Relaxed structures from a DFT study of interstitial O in GaAl7N8 (Cm)

They can include metastable forms and reference structures, such as a clean host or a free molecule. Learned potentials proposed many of the starting structures, and made any amorphous part.

A periodic cell (Al56Ga8N64O, charge -2), relaxed in r2SCAN:
129
Lattice="-10.0192 -6.2314 0.0014 10.0192 -6.2314 -0.0014 -0.0004 -6.2314 10.7936" pbc="T T T"
N -1.903 -9.347 0.002
Al 0.008 -9.347 0.003
Ga 5.013 -9.347 0.025
N 8.037 -6.268 0.016
Ga 9.981 -6.253 0.015
N -1.982 -6.195 0.018
Ga -0.038 -6.209 0.017
N 5.49 -7.646 0.842
N -4.53 -4.817 0.843
Al -2.497 -10.924 0.906
N 0.616 -10.881 0.918
Al 2.526 -10.918 0.897
Al -7.515 -7.794 0.905
N -4.396 -7.774 0.914
Al -2.498 -7.771 0.906
N 0.616 -7.813 0.918
Al 2.526 -7.777 0.897
Al 2.504 -4.669 0.904
N 5.624 -4.689 0.912
N 0.634 -4.633 0.926
N 0.634 -1.598 0.926
Al 7.453 -7.922 0.981
Al -2.567 -4.541 0.982
O -3.231 -3.116 1.828
Al 0.039 -14.003 2.715
N -1.887 -10.881 2.702
Al 0.02 -10.903 2.701
N 3.118 -10.907 2.693
Al 5.049 -10.854 2.67
N -6.891 -7.783 2.699
Al -4.992 -7.775 2.693
N -1.887 -7.814 2.702
Al 0.02 -7.791 2.701
N 3.118 -7.788 2.693
Al 5.049 -7.84 2.67
Al 0.039 -4.691 2.715
N 3.129 -4.681 2.697
Al 5.027 -4.688 2.691
N 8.236 -7.676 2.772
N -1.783 -4.787 2.773
Al 7.457 -9.348 3.466
N 5.649 -6.242 3.55
Al -2.464 -12.443 3.606
N 0.641 -12.44 3.613
Al 2.525 -12.447 3.59
Al -7.476 -9.347 3.595
N -4.416 -9.347 3.594
Al -2.509 -9.348 3.588
N 0.643 -9.347 3.562
Al 2.558 -9.347 3.602
Al -2.464 -6.252 3.606
N 0.641 -6.254 3.613
N -4.37 -6.222 3.551
Al 2.526 -6.248 3.59
N 0.666 -3.116 3.561
N 5.46 -9.347 3.75
N -1.905 -12.451 5.416
Al 0 -12.464 5.392
N 3.059 -12.462 5.399
N -6.905 -9.347 5.401
Al -5.001 -9.347 5.395
N -1.961 -9.347 5.393
Ga 0.001 -9.347 5.39
N 3.054 -9.347 5.442
N 8.043 -9.347 5.363
Ga 9.985 -9.347 5.367
Ga -5.004 -6.218 5.382
N -1.906 -6.244 5.416
Al -0.001 -6.229 5.391
N 3.059 -6.233 5.399
Ga 5.015 -6.244 5.381
Al 4.958 -9.347 5.474
Al -2.51 -14.027 6.286
N 0.608 -13.992 6.315
Al 2.502 -14.025 6.296
Al -7.517 -10.901 6.298
N -4.403 -10.874 6.316
Al -2.509 -10.909 6.302
N 0.599 -10.943 6.323
Al 2.486 -10.909 6.31
N 5.615 -10.879 6.341
Al 7.509 -10.898 6.284
N -4.404 -7.819 6.315
Al -2.509 -7.786 6.302
Al 2.486 -7.785 6.31
N 5.615 -7.814 6.34
N 0.599 -7.75 6.324
N 0.608 -4.702 6.315
Al -5.013 -14.018 8.097
N -1.912 -14.015 8.096
Al -0.016 -14.017 8.093
N 3.097 -14.021 8.093
Al 5.004 -14.021 8.099
N -6.922 -10.905 8.094
Al -5.015 -10.904 8.101
N -1.91 -10.915 8.079
Al -0.015 -10.903 8.099
N 3.106 -10.906 8.095
Al 5.006 -10.908 8.096
N 8.107 -10.911 8.095
Al 10.003 -10.908 8.091
N -1.91 -7.78 8.078
Al -0.015 -7.791 8.099
N 3.107 -7.789 8.095
N -4.393 -9.347 8.947
Al -2.492 -15.579 8.994
N 0.58 -15.579 8.985
Al 2.486 -15.579 8.988
Al -7.529 -12.467 8.988
N -4.428 -12.474 8.973
Al -2.521 -12.45 9.009
N 0.599 -12.462 8.956
Al 2.49 -12.459 8.987
N 5.592 -12.452 8.971
Al 7.499 -12.475 9.008
Al -2.487 -9.347 8.971
N 0.623 -9.347 8.965
Al 2.504 -9.347 8.981
N 5.625 -9.347 8.951
N 0.599 -6.233 8.955
N -1.806 -9.347 10.66
N 3.027 -15.579 10.777
N -6.954 -12.494 10.771
Al -5.054 -12.521 10.753
N 3.066 -12.432 10.77
Al 4.966 -12.404 10.751
Al 0.023 -9.347 10.772
N 3.058 -9.347 10.784
Ga 5.01 -9.347 10.792

A periodic cell (Al56Ga8N64O), relaxed in r2SCAN:
129
Lattice="-10.0192 -6.2314 0.0014 10.0192 -6.2314 -0.0014 -0.0004 -6.2314 10.7936" pbc="T T T"
Ga 0.003 -12.454 0.023
Al 0.497 -9.407 0.032
N 3.024 -9.354 0
N 8.053 -6.251 0.004
N -1.956 -6.207 0.002
Ga 0.002 -6.245 0.003
N -1.903 -3.112 0.003
Al 0.006 -3.119 0.004
N 3.05 -3.123 -0.001
Ga 5.017 -3.127 0.004
O -1.152 -9.888 0.297
Al 2.638 -10.972 0.948
Al -2.534 -10.925 0.921
Al -7.507 -7.795 0.907
N 0.69 -7.796 0.935
Al 2.572 -7.752 0.93
N 5.615 -7.764 0.925
Al 7.515 -7.798 0.908
N -4.469 -7.726 0.944
Al -2.599 -7.689 0.944
N -4.402 -4.702 0.923
Al -2.5 -4.651 0.907
Al 2.509 -4.677 0.907
N 5.58 -4.735 0.946
N 0.612 -4.649 0.923
N 0.617 -1.604 0.926
N 0.81 -10.991 0.995
N -1.902 -10.915 2.715
Al 0.014 -10.916 2.69
N 3.171 -10.917 2.743
Al -10.014 -7.794 2.705
N -6.927 -7.787 2.713
Al -5.034 -7.786 2.721
N -1.895 -7.796 2.683
Al 0.01 -7.802 2.685
N 3.136 -7.788 2.719
Al 5.03 -7.789 2.713
N 8.121 -7.797 2.701
Al -4.968 -4.679 2.724
N -1.899 -4.672 2.701
Al 0.003 -4.677 2.701
N 3.095 -4.681 2.709
Al 4.994 -4.683 2.713
Al -2.486 -12.466 3.602
N 0.592 -12.471 3.612
Al 2.493 -12.463 3.603
Al -7.508 -9.351 3.606
Al -2.514 -9.356 3.585
N 0.632 -9.353 3.551
Al 2.532 -9.354 3.599
N -4.422 -9.349 3.597
N 5.618 -9.345 3.608
Al 7.517 -9.347 3.596
N -4.367 -6.243 3.57
Al -2.475 -6.235 3.603
N 0.587 -6.24 3.597
Al 2.492 -6.236 3.599
N 5.637 -6.232 3.568
N 0.618 -3.122 3.566
Ga -0.003 -15.579 5.404
N -1.901 -12.46 5.399
Al 0.004 -12.465 5.403
N 3.055 -12.465 5.399
N -6.913 -9.349 5.405
Al -5.004 -9.347 5.398
N -1.956 -9.342 5.388
Ga -0.002 -9.348 5.386
N 3.107 -9.347 5.402
Al 5.014 -9.346 5.402
N 8.063 -9.347 5.397
Ga -5.011 -6.232 5.397
N -1.897 -6.23 5.402
Al 0.007 -6.231 5.401
N 3.048 -6.23 5.396
Ga 5.003 -6.229 5.394
Al -2.504 -14.008 6.288
N 0.618 -13.989 6.326
Al 2.51 -14.022 6.302
Al -7.513 -10.904 6.305
N -4.387 -10.871 6.314
Al -2.494 -10.904 6.299
N 0.61 -10.936 6.32
Al 2.5 -10.903 6.299
N 5.624 -10.874 6.319
Al 7.517 -10.91 6.298
N -4.387 -7.822 6.316
Al -2.495 -7.785 6.303
N 0.607 -7.758 6.321
Al 2.496 -7.792 6.297
N 5.62 -7.816 6.317
N 0.611 -4.707 6.331
Al 0.002 -17.124 8.117
N -1.894 -14.008 8.075
Al 0.009 -14.025 8.105
N 3.138 -14.012 8.088
N -6.883 -10.912 8.089
Al -4.988 -10.907 8.09
N -1.898 -10.903 8.097
Al 0.003 -10.905 8.1
N 3.089 -10.908 8.092
Al 4.981 -10.913 8.085
N 8.116 -10.89 8.102
Al -4.987 -7.781 8.092
N -1.9 -7.777 8.099
Al 0.002 -7.784 8.104
N 3.085 -7.783 8.089
Al 4.975 -7.772 8.081
Al -2.597 -15.552 8.879
Al 2.562 -15.576 8.944
N 5.547 -9.337 8.913
N 0.669 -15.571 8.967
Al -7.507 -12.458 8.994
N -4.407 -12.465 8.987
Al -2.505 -12.461 8.987
N 0.621 -12.466 8.96
Al 2.518 -12.466 8.991
N 5.605 -12.455 8.991
Al 7.509 -12.454 8.999
N -4.385 -9.345 8.957
Al -2.482 -9.341 8.995
N 0.592 -9.346 8.997
Al 2.499 -9.346 8.991
N 0.616 -6.222 8.968
N -2.413 -15.454 10.719
N -6.883 -12.491 10.774
Al -5.006 -12.46 10.778
N 3.117 -12.456 10.785
Al 5.014 -12.465 10.791
Ga -5.006 -9.345 10.791

A periodic cell (Al56Ga8N64O, charge -1, atomic moments summing to 0.8 μB), relaxed in r2SCAN:
129
Lattice="-10.0192 -6.2314 0.0014 10.0192 -6.2314 -0.0014 -0.0004 -6.2314 10.7936" pbc="T T T"
Ga 0.008 -12.454 0.001
Ga -4.911 -9.366 0.011
Ga -0.026 -6.267 0.016
N 8.074 -6.289 0.02
N -1.987 -6.17 0.001
N -1.886 -3.123 0.002
Al 0.028 -3.125 0.006
N 3.082 -3.126 0.004
N -2.762 -9.584 0.139
Al -2.487 -7.846 0.813
Al 2.53 -10.918 0.908
N 0.621 -10.841 0.908
Al -7.479 -7.798 0.903
Al 2.596 -7.759 0.939
N 5.628 -7.784 0.928
Al 7.526 -7.838 0.911
N -4.447 -7.699 0.941
N -4.402 -4.695 0.929
Al -2.507 -4.662 0.912
Al 2.531 -4.682 0.904
N 0.63 -4.646 0.926
N 0.632 -1.585 0.925
Al -2.629 -11.107 1.026
N 0.762 -7.76 0.997
N 5.489 -4.831 1.001
N -1.891 -10.948 2.734
Al 0.003 -10.901 2.691
N 3.12 -10.917 2.703
N -6.915 -7.793 2.714
Al -5.011 -7.787 2.694
N -1.874 -7.817 2.651
Al 0.025 -7.798 2.697
N 3.158 -7.792 2.735
Al 5.043 -7.8 2.721
N 8.122 -7.814 2.708
Al -4.996 -4.689 2.707
N -1.889 -4.68 2.702
Al 0.015 -4.68 2.699
N 3.077 -4.687 2.73
Al 0.01 -1.565 2.7
Al 4.962 -4.7 2.75
Al -2.48 -12.491 3.628
N 0.594 -12.463 3.594
Al 2.496 -12.471 3.595
N -4.42 -9.356 3.591
Al -2.512 -9.356 3.56
N 0.639 -9.357 3.562
Al 2.535 -9.355 3.601
N 5.615 -9.367 3.606
Al 7.518 -9.373 3.603
Al -7.511 -9.348 3.609
Al -2.47 -6.257 3.575
N -4.371 -6.242 3.565
N 0.59 -6.24 3.61
Al 2.487 -6.246 3.606
N 5.647 -6.245 3.583
N 0.617 -3.117 3.57
Ga -0.002 -15.575 5.413
N -1.893 -12.468 5.401
Al 0.009 -12.475 5.406
N 3.059 -12.468 5.393
Ga 0.001 -9.356 5.393
N 3.109 -9.359 5.403
Al 5.017 -9.36 5.404
N 8.064 -9.356 5.397
N -6.904 -9.349 5.405
Al -4.993 -9.345 5.395
N -1.951 -9.345 5.374
Ga -5 -6.236 5.394
N -1.898 -6.229 5.397
Al 0.005 -6.236 5.401
N 3.051 -6.239 5.399
Ga 5.002 -6.236 5.403
Al -2.521 -14.02 6.286
N 0.617 -13.989 6.339
Al 2.508 -14.025 6.311
Al -7.503 -10.908 6.303
N -4.376 -10.872 6.307
Al -2.484 -10.907 6.292
N 0.615 -10.944 6.322
Al 2.507 -10.912 6.307
N 5.634 -10.885 6.322
Al 7.532 -10.903 6.332
N -4.372 -7.825 6.312
Al -2.482 -7.786 6.298
N 0.615 -7.765 6.319
Al 2.508 -7.801 6.306
N 5.607 -7.823 6.301
N 0.624 -4.717 6.311
N -1.94 -13.99 8.029
Al -0.036 -14.053 8.146
N 3.166 -14.009 8.082
Al -9.982 -10.903 8.1
N -6.852 -10.927 8.076
Al -4.969 -10.912 8.085
N -1.888 -10.893 8.085
Al 0.013 -10.919 8.108
N 3.104 -10.918 8.095
Al 5.008 -10.899 8.097
N 8.155 -10.876 8.136
Al -4.967 -7.777 8.089
N -1.886 -7.774 8.1
Al 0.017 -7.794 8.104
N 3.102 -7.791 8.093
Al 5.006 -7.788 8.085
N 0.763 -15.613 8.897
Al 2.603 -15.587 8.936
N 5.582 -9.336 8.895
Al -7.486 -12.463 8.988
N -4.412 -12.46 8.988
Al -2.502 -12.456 8.981
N 0.621 -12.48 8.967
Al 2.512 -12.478 8.99
N 5.627 -12.457 8.998
Al 7.529 -12.438 9.008
N 0.608 -9.354 8.997
Al 2.527 -9.355 9.002
N -4.37 -9.345 8.953
Al -2.467 -9.342 8.994
N 0.636 -6.236 8.959
Al -2.479 -15.53 9.083
O -1.155 -14.742 10.288
Al 0.341 -15.484 10.732
N 3.055 -15.577 10.785
N -6.916 -12.456 10.788
Al -5.005 -12.454 10.79
N 3.115 -12.471 10.776
Al 4.991 -12.505 10.78
Ga -5 -9.36 10.789

A periodic cell (Al56Ga8N64O, charge +1, atomic moments summing to 0.7 μB), relaxed in r2SCAN:
129
Lattice="-10.0192 -6.2314 0.0014 10.0192 -6.2314 -0.0014 -0.0004 -6.2314 10.7936" pbc="T T T"
Ga -5.003 -9.347 0.035
N -1.965 -6.238 0.01
N 8.054 -6.223 0.009
N -1.905 -3.115 0.001
N 3.063 -3.116 0.001
N -2.273 -9.346 0.524
N 0.627 -10.873 0.923
Al 2.527 -10.93 0.921
Al -7.515 -7.787 0.91
N 0.625 -7.821 0.922
Al 2.527 -7.766 0.921
N 5.613 -7.763 0.922
Al 7.512 -7.812 0.904
N -4.406 -4.699 0.923
Al 2.505 -4.676 0.909
Al -2.508 -4.65 0.905
N 0.608 -4.644 0.916
N 0.608 -1.587 0.916
N -4.475 -7.715 0.964
N 5.545 -4.748 0.962
Al -2.627 -11.095 1.081
Al -2.627 -7.598 1.08
Al 0.002 -10.9 2.704
N 3.114 -10.909 2.704
Al 5.011 -10.903 2.709
Al -10.018 -7.787 2.698
N -6.936 -7.785 2.715
Al -5.054 -7.78 2.747
Al 0.002 -7.794 2.703
N 3.114 -7.786 2.705
Al 5.011 -7.791 2.709
N 8.113 -7.792 2.698
N -1.906 -4.671 2.699
Al 0.001 -4.675 2.697
N 3.084 -4.679 2.714
Al 4.965 -4.683 2.746
N -1.9 -10.928 2.775
N -1.9 -7.766 2.773
Al -2.493 -12.489 3.64
N 0.588 -12.457 3.59
Al 2.486 -12.458 3.599
Al -7.52 -9.347 3.606
N -4.427 -9.347 3.604
Al -2.523 -9.347 3.627
N 0.621 -9.347 3.558
Al 2.519 -9.347 3.599
N 5.601 -9.347 3.603
Al 7.504 -9.347 3.589
N -4.388 -6.225 3.575
Al -2.494 -6.206 3.64
N 0.587 -6.237 3.589
Al 2.485 -6.237 3.599
N 5.632 -6.238 3.574
N 0.609 -3.116 3.553
N -1.892 -12.458 5.407
Al 0.013 -12.454 5.391
N 3.054 -12.451 5.393
Ga 5 -12.458 5.41
N -6.906 -9.347 5.399
Al -5.002 -9.347 5.411
N -1.953 -9.347 5.414
Ga -0.001 -9.346 5.4
N 3.109 -9.347 5.397
Al 5.012 -9.347 5.403
N 8.063 -9.347 5.388
N -1.892 -6.237 5.406
Al 0.013 -6.239 5.391
N 3.054 -6.243 5.393
Ga 5 -6.236 5.41
Ga 0.003 -3.115 5.389
Al -2.499 -14.001 6.267
N 0.631 -13.981 6.291
Al 2.521 -14.017 6.29
Al -7.498 -10.909 6.291
N -4.383 -10.876 6.32
Al -2.492 -10.908 6.312
N 0.615 -10.934 6.324
Al 2.508 -10.895 6.307
N 5.629 -10.867 6.331
Al 7.52 -10.924 6.265
N -4.383 -7.817 6.319
Al -2.493 -7.785 6.312
N 0.615 -7.758 6.325
Al 2.508 -7.799 6.307
N 5.63 -7.826 6.331
N 0.631 -4.712 6.291
N -1.872 -13.987 8.04
N 8.147 -10.939 8.036
Al -5.006 -14.021 8.109
Al 0.04 -14.011 8.061
N 3.146 -14.001 8.078
N -6.874 -10.926 8.079
Al -4.984 -10.914 8.094
N -1.9 -10.91 8.109
Al 0.001 -10.904 8.1
N 3.12 -10.894 8.103
Al 5.013 -10.904 8.108
Al -4.984 -7.78 8.093
N -1.901 -7.784 8.11
Al 0 -7.79 8.1
N 3.12 -7.801 8.103
Al 0.039 -4.683 8.06
Al -2.478 -15.579 8.738
N 0.71 -15.579 8.885
Al 2.585 -15.579 8.921
Al -7.495 -12.466 8.988
N -4.408 -12.471 9.004
Al -2.508 -12.468 8.989
N 0.625 -12.466 8.953
Al 2.524 -12.46 8.986
N 5.611 -12.454 9.003
Al 7.511 -12.457 8.987
N -4.392 -9.347 8.961
Al -2.49 -9.347 8.996
N 0.593 -9.347 8.994
Al 2.494 -9.348 8.996
N 5.688 -9.347 8.986
N 0.625 -6.227 8.953
O -1.413 -15.588 10.238
Al 0.363 -15.579 10.705
Ga 0 -18.689 10.788
N 3.007 -15.579 10.778
Ga 4.991 -15.578 10.79
N -6.925 -12.462 10.79
Ga 0 -12.467 10.788
N 3.093 -12.465 10.789
Al 4.983 -12.482 10.787
Al -5.036 -12.443 10.789
Al 0.004 -9.347 10.791

A periodic cell (Al28Ga4N32O, charge -2), relaxed in r2SCAN:
65
Lattice="-5.0094 -6.2314 -5.3961 5.0094 -6.2314 5.3961 -5.0098 -6.2314 5.3975" pbc="T T T"
Al -5.043 -7.704 -2.739
N -4.495 -9.181 -1.894
Al -7.461 -9.339 -1.794
Al -2.507 -6.254 -1.792
N -4.412 -6.198 -1.813
Al -2.483 -3.093 -1.786
Al -2.531 -9.463 -1.743
O -3.26 -10.912 -0.964
N -6.89 -12.467 0.027
Al -4.964 -12.436 -0.011
Ga -4.982 -9.366 -0.015
N -6.952 -9.338 0.022
Al -4.983 -6.226 -0.013
N -1.933 -6.222 0.013
Ga 0.021 -6.238 0.046
N -1.873 -3.128 0.019
Al 0.035 -3.108 0.047
N -1.783 -9.245 0.053
Al -2.561 -10.905 0.728
Al -7.465 -10.907 0.931
N 0.662 -10.87 0.913
N -4.387 -7.75 0.924
Al -2.487 -7.783 0.909
N 0.67 -7.827 0.919
Al -2.449 -4.671 0.924
N 0.666 -1.578 0.92
N 0.655 -4.642 0.961
N -4.497 -10.933 1.06
N -1.91 -10.901 2.645
N -6.896 -14.047 2.728
Al -5 -14.03 2.718
N -1.923 -14 2.699
Al -0.008 -10.901 2.668
Al -0.029 -7.869 2.659
Al -4.993 -7.772 2.718
N -1.921 -7.819 2.692
N -1.847 -4.667 2.719
N -6.927 -10.908 2.752
Al -5.043 -10.905 2.786
Al 0.105 -4.669 2.81
N 0.632 -9.376 3.545
N 0.477 -6.391 3.543
N -4.313 -6.226 3.545
N -4.354 -15.581 3.585
N -4.391 -12.467 3.599
Al -2.498 -12.441 3.565
Al -2.521 -9.366 3.559
N -4.421 -9.341 3.638
Al -2.414 -6.24 3.605
Al 2.467 -6.126 3.65
Al -4.947 -15.569 5.386
N -1.879 -12.464 5.362
N -1.936 -9.343 5.357
Ga 0.016 -9.345 5.381
N 3.178 -6.343 5.449
Ga -4.951 -6.235 5.378
Al -2.462 -14 6.325
Al -2.454 -10.907 6.272
N 0.682 -10.934 6.283
Al -2.463 -7.799 6.323
N 0.627 -7.76 6.322
Al 2.524 -7.81 6.311
N -1.752 -10.909 7.955
N -1.88 -13.99 8.124
Al 0.077 -10.905 8.065

A periodic cell (Al56Ga8N64O), relaxed in r2SCAN:
129
Lattice="-10.0192 -6.2314 0.0014 10.0192 -6.2314 -0.0014 -0.0004 -6.2314 10.7936" pbc="T T T"
N -1.907 -9.348 0.005
Al 0.001 -9.347 0.002
N 3.05 -9.348 -0.001
Ga 5.005 -9.347 0.007
N -6.909 -6.229 0.008
Al -5.006 -6.231 0.001
Ga -0.006 -6.23 0.001
N 3.11 -6.234 0.007
Al 5.013 -6.232 0
Ga 10.014 -6.233 0
N -1.9 -3.116 0.006
Al 0.009 -3.116 0.009
Al -2.51 -10.902 0.908
N 0.607 -10.875 0.917
Al 2.503 -10.91 0.904
Al -7.499 -7.785 0.906
N -4.403 -7.757 0.925
Al -2.51 -7.793 0.908
N 0.607 -7.818 0.916
Al 2.502 -7.785 0.904
Al 7.522 -7.787 0.901
N 5.63 -7.75 0.913
N -4.39 -4.713 0.914
Al -2.498 -4.677 0.903
Al 2.52 -4.678 0.905
N 5.616 -4.706 0.923
N 0.631 -4.642 0.917
N 0.631 -1.589 0.917
N -1.915 -10.906 2.699
Al -0.017 -10.904 2.691
N 3.107 -10.906 2.681
Al 5.023 -10.884 2.697
Al -9.98 -7.772 2.693
N -6.913 -7.782 2.709
Al -5.009 -7.782 2.707
N -1.915 -7.79 2.699
Al -0.017 -7.791 2.69
N 3.107 -7.79 2.681
Al 5.023 -7.812 2.698
N 8.177 -7.762 2.676
N -1.842 -4.702 2.678
Al 0.039 -4.692 2.692
N 3.107 -4.683 2.708
Al 5.01 -4.682 2.705
N 0.574 -9.347 3.525
N 5.803 -9.348 3.468
Al 7.639 -9.348 3.51
Al -2.491 -12.468 3.59
N 0.603 -12.45 3.601
Al 2.505 -12.442 3.593
Al -7.493 -9.348 3.599
N -4.426 -9.347 3.596
Al -2.518 -9.348 3.595
Al 2.482 -9.348 3.573
Al 2.506 -6.254 3.592
N -4.39 -6.217 3.563
Al -2.491 -6.227 3.59
N 0.604 -6.245 3.601
N 5.629 -6.246 3.561
N 0.621 -3.116 3.561
O 3.853 -9.346 4.795
Al 5.502 -9.348 5.332
N -1.903 -12.456 5.389
Al -0.012 -12.466 5.389
N 3.047 -12.448 5.408
Ga 5.009 -12.443 5.4
N -6.915 -9.348 5.4
Al -5.003 -9.347 5.399
N -1.965 -9.348 5.394
Ga 0.004 -9.347 5.388
N 8.023 -9.348 5.388
Ga 10.016 -9.347 5.395
Ga 5.009 -6.252 5.4
N -1.903 -6.239 5.389
Al -0.012 -6.228 5.389
N 3.047 -6.248 5.408
N 2.589 -9.348 5.547
Al -2.446 -13.979 6.33
N 0.607 -13.992 6.317
Al 2.51 -14.027 6.302
Al -7.509 -10.899 6.303
N -4.404 -10.878 6.318
Al -2.505 -10.902 6.303
N 5.694 -10.893 6.343
Al 7.573 -10.948 6.329
N -4.404 -7.816 6.318
Al -2.505 -7.793 6.303
N 5.694 -7.802 6.342
N 0.607 -4.702 6.317
N 0.529 -10.967 6.353
Al 2.4 -10.983 6.385
N 0.529 -7.727 6.353
Al 2.4 -7.712 6.385
N -1.876 -14.013 8.115
Al 0.018 -14.018 8.109
N 3.105 -14.024 8.097
Al 5.01 -14.019 8.096
Al -10.001 -10.909 8.11
N -6.915 -10.904 8.099
Al -5.01 -10.907 8.098
N -1.927 -10.909 8.111
Al -0.037 -10.911 8.123
N 3.113 -10.913 8.118
Al 5.015 -10.899 8.092
N 8.144 -10.914 8.113
N -1.928 -7.787 8.111
Al -0.037 -7.784 8.123
N 3.113 -7.783 8.118
Al 5.015 -7.797 8.091
Al -2.479 -15.579 8.997
N 0.601 -15.579 8.996
Al 2.503 -15.579 8.995
Al -7.495 -12.458 9.014
N -4.425 -12.47 8.994
Al -2.525 -12.464 8.999
N 0.628 -12.461 8.964
Al 2.524 -12.469 9.012
N 5.594 -12.457 8.993
Al 7.495 -12.463 8.997
N -4.404 -9.347 8.961
Al -2.513 -9.348 9.005
N 0.579 -9.348 8.997
Al 2.487 -9.348 8.991
N 5.642 -9.348 8.953
N 0.628 -6.234 8.964
N -1.959 -12.469 10.79
N 8.061 -12.458 10.789
N 3.058 -9.348 10.79
Ga 5.008 -9.347 10.79

A periodic cell (Al28Ga4N32O), relaxed in r2SCAN:
65
Lattice="-5.0094 -6.2314 -5.3961 5.0094 -6.2314 5.3961 -5.0098 -6.2314 5.3975" pbc="T T T"
Al -5.039 -7.792 -2.666
Al -7.53 -9.386 -1.783
N -4.398 -9.355 -1.833
Al -2.504 -9.394 -1.794
N -4.43 -6.239 -1.792
Al -2.526 -6.249 -1.787
Al -2.501 -3.116 -1.789
N -6.989 -9.389 0.018
Ga -5.044 -9.389 0.004
N -1.938 -9.396 -0.001
Al -0.036 -9.399 -0.005
N -1.965 -6.256 0.008
Ga -0.011 -6.253 0.015
Al -5.022 -6.249 0.002
N -1.932 -3.128 0.013
Al -0.032 -3.102 -0.034
N -7.076 -12.485 0.174
Al -5.198 -12.515 0.396
N 0.626 -4.608 0.822
Al -2.52 -10.941 0.916
N 0.602 -7.885 0.862
N -4.415 -7.784 0.891
Al -2.533 -7.826 0.88
Al -2.513 -4.699 0.908
N -4.417 -10.953 0.972
Al -7.596 -10.898 0.971
N 0.546 -10.888 0.955
N 0.549 -1.623 0.951
N -1.945 -7.848 2.645
Al -0.036 -7.837 2.63
Al -0.002 -4.575 2.569
N -6.927 -14.053 2.746
N -1.919 -14.05 2.733
N -6.926 -10.917 2.739
N -1.927 -10.933 2.718
Al -0.032 -10.914 2.731
Al -4.966 -7.8 2.684
N -1.882 -4.693 2.703
Al -5.025 -14.086 2.79
Al -5.027 -10.899 2.759
N 0.806 -6.155 3.104
N -4.416 -15.641 3.623
N -4.414 -12.486 3.566
Al -2.519 -12.489 3.611
Al -2.523 -9.363 3.59
N -4.419 -9.344 3.595
N 0.616 -9.343 3.557
N -4.342 -6.255 3.568
Al 2.622 -6.251 3.552
Al -2.382 -6.279 3.658
O -0.22 -6.591 4.081
N -1.919 -12.485 5.404
N -1.96 -9.34 5.395
Ga -0.011 -9.34 5.404
Ga -5.007 -6.255 5.4
N 3.025 -6.264 5.384
Al -2.513 -14.045 6.305
N 0.611 -10.955 6.303
Al -2.493 -10.914 6.281
Al 2.495 -7.814 6.33
Al -2.583 -7.844 6.369
N 0.612 -7.819 6.435
N -1.851 -14.059 8.085
N -1.857 -10.91 8.069
Al 0.037 -10.94 8.088

A periodic cell (Al28Ga4N32O), relaxed in r2SCAN:
65
Lattice="-5.0094 -6.2314 -5.3961 5.0094 -6.2314 5.3961 -5.0098 -6.2314 5.3975" pbc="T T T"
Al -4.988 -7.785 -2.702
N -4.355 -9.347 -1.852
Al -2.466 -9.285 -1.751
N -4.433 -6.21 -1.808
Al -2.529 -6.186 -1.813
Al -2.499 -3.121 -1.813
Al -5.019 -12.455 0.01
N -6.91 -12.442 0.014
N -6.96 -9.327 0.003
Ga -5.007 -9.338 -0.015
Al -0.009 -9.326 0
N -1.978 -6.193 -0.018
Ga -0.036 -6.239 -0.031
N -1.92 -3.103 -0.009
N -1.959 -12.5 0.063
N -1.909 -9.271 0.063
Al -7.517 -10.889 0.898
N -4.389 -10.927 0.905
Al -2.495 -10.882 0.877
N 0.606 -10.861 0.906
N 0.622 -7.801 0.91
N -4.42 -7.733 0.91
Al -2.525 -7.732 0.9
Al -2.507 -4.65 0.909
N 0.575 -4.635 0.879
N 0.62 -1.591 0.917
Al -5.022 -14.004 2.697
N -1.878 -14.031 2.707
N -6.914 -13.947 2.72
N -6.91 -10.887 2.686
Al -5.013 -10.894 2.68
N -1.908 -10.885 2.678
Al -0.01 -10.889 2.684
Al -5.015 -7.764 2.692
Al -0.009 -7.791 2.678
N -1.891 -7.742 2.657
Al 0.013 -4.662 2.685
N -1.89 -4.647 2.702
Al -2.485 -12.464 3.545
N -4.379 -12.445 3.539
Al -2.532 -9.291 3.481
N 0.621 -9.339 3.545
Al -2.503 -15.561 3.605
N -4.396 -15.537 3.604
N -4.435 -9.333 3.567
N -4.326 -6.255 3.568
Al -2.453 -6.222 3.605
N 0.563 -6.238 3.592
Al 2.432 -6.363 3.695
N -1.976 -9.251 5.236
N -1.912 -12.446 5.363
Al -0.001 -12.434 5.393
Al -5.032 -9.316 5.371
Ga -0.029 -9.349 5.386
Ga -5.011 -6.232 5.386
Al -2.607 -10.839 5.97
Al -2.503 -13.995 6.293
N 0.608 -10.928 6.339
Al -2.496 -7.78 6.303
N 0.599 -7.759 6.314
Al 2.495 -7.814 6.333
O -1.858 -10.238 7.443
N -1.907 -14.022 8.091
Al 0.073 -10.902 8.159
N -1.729 -11.023 8.72
